Relaxed point defects in CdPK (P4/nmm)

Each is one defect in a periodic cell, named by the atoms that it adds and removes. Nearby atoms may have rearranged, and its site needn't be the most stable one. Unless it was free, the lattice is the bulk crystal's, which may come from another functional.

One P vacancy (Cd16K16P15, charge -3), relaxed in r2SCAN:
47
Lattice="0 8.9456 -7.7381 8.9456 0 -7.7381 -8.9456 0 -7.7381" pbc="T T T"
K -2.412 8.771 -20.422
K 2.385 8.785 -20.432
K -0.013 6.633 -18.214
P 2.283 4.528 -17.174
P 6.653 8.885 -17.171
P -2.29 4.526 -17.132
P -6.666 8.892 -17.119
Cd -2.186 6.666 -15.559
Cd 2.18 6.659 -15.585
Cd -2.009 2.23 -15.056
Cd 0.005 4.256 -15.083
Cd -0.009 0.213 -15.05
Cd 1.999 2.235 -15.03
P -4.474 6.704 -14.013
P 4.469 6.706 -14.045
P 0.005 6.791 -13.948
K -6.716 4.464 -12.801
K 6.712 4.461 -12.802
K -2.377 4.618 -12.704
K 2.399 4.646 -12.684
K -0.002 2.231 -10.646
K -4.557 2.225 -10.47
K 4.547 2.244 -10.472
K -4.473 6.705 -10.498
K 4.466 6.708 -10.487
K 0.007 6.783 -10.47
P 2.206 0.028 -9.359
P -2.214 4.44 -9.36
P -2.22 0.021 -9.34
P 2.211 4.446 -9.34
Cd -0.001 0.029 -7.764
Cd -4.521 0.053 -7.816
Cd 4.523 0.052 -7.844
Cd -2.208 2.236 -7.76
Cd 2.204 2.23 -7.759
Cd -4.534 4.411 -7.844
Cd -0.007 4.434 -7.764
Cd 4.515 4.414 -7.819
Cd 2.178 6.746 -7.816
Cd -2.185 6.754 -7.842
P -4.39 2.242 -6.205
P -0.002 2.232 -6.175
P 4.389 2.224 -6.207
P -0.012 6.614 -6.205
K -2.237 0 -5.062
K 2.225 0.004 -5.062
K -0.003 2.231 -2.512

One P vacancy (Cd16K16P15, charge -1), relaxed in r2SCAN:
47
Lattice="0 8.9456 -7.7381 8.9456 0 -7.7381 -8.9456 0 -7.7381" pbc="T T T"
K -2.264 8.918 -20.522
K 2.374 8.802 -20.433
K -0.005 6.669 -18.213
P -2.347 4.582 -17.22
P -6.603 8.828 -17.218
P 2.247 8.929 -17.046
P 2.152 4.39 -16.9
Cd -2.241 6.698 -15.572
Cd 2.178 6.685 -15.474
Cd 0.154 0.132 -15.32
Cd 2.091 2.076 -15.312
Cd -2.092 2.387 -15.306
Cd -0.164 4.34 -15.332
P -4.476 6.705 -13.977
P 4.469 6.706 -13.983
P -0.046 6.713 -13.927
K 2.25 4.49 -12.792
K 6.706 4.471 -12.784
K 2.232 8.941 -12.783
K -6.709 4.474 -12.732
K -2.38 4.612 -12.695
K -2.243 8.937 -12.734
K 4.468 6.702 -10.601
K -4.516 2.231 -10.472
K -0.003 2.233 -10.493
K 4.51 2.236 -10.472
K 0 6.743 -10.474
K -4.475 6.705 -10.369
P -2.201 0.039 -9.344
P 2.194 4.428 -9.344
P -2.251 4.483 -9.309
P 6.786 0.075 -9.162
Cd -4.49 0 -7.833
Cd 4.486 4.463 -7.832
Cd 2.233 6.714 -7.831
Cd -0.008 0.005 -7.747
Cd 4.493 0.053 -7.735
Cd -2.233 2.23 -7.743
Cd 2.227 2.237 -7.743
Cd -4.499 4.414 -7.735
Cd 0.002 4.462 -7.747
Cd -2.184 6.728 -7.736
P -4.468 2.193 -6.188
P -0.003 2.234 -6.177
P 4.461 2.272 -6.187
P 0.038 6.698 -6.188
K -0.005 2.232 -2.659
